Relaxed surfaces of Cu2Mg5As4 (P-4m2)

Miller indices refer to the conventional cell with roughly a = 4.0 Å, c = 12.5 Å. A slab's termination, or an adsorbate's site, needn't be the most stable one. Unless it was free, the lattice is the bulk crystal's, which may come from another functional.

A (001) slab (8 As, 4 Cu and 10 Mg atoms), relaxed in r2SCAN with the first 8 atoms held:
22
Lattice="3.9103 0 0 0 7.8205 0 0 0 25.5417" pbc="T T F"
As 0 1.955 11.429
As 0 5.865 11.429
Mg 1.955 0 12.035
Mg 1.955 3.91 12.035
Mg 0 1.955 14.138
Mg 0 5.865 14.138
As 1.955 0 14.669
As 1.955 3.91 14.669
Mg 3.338 2.156 7.14
Mg 0.573 6.066 7.14
As 1.404 3.728 7.682
As 2.506 7.638 7.682
Mg 0.325 0.036 9.579
Mg 3.586 3.946 9.579
Cu 1.956 1.955 16.228
Cu 3.908 3.909 16.231
Cu 1.954 5.865 16.228
Cu 0.002 7.819 16.231
As 0.001 1.953 17.98
As 3.91 5.863 17.98
Mg 1.955 3.908 18.178
Mg 1.956 7.819 18.178
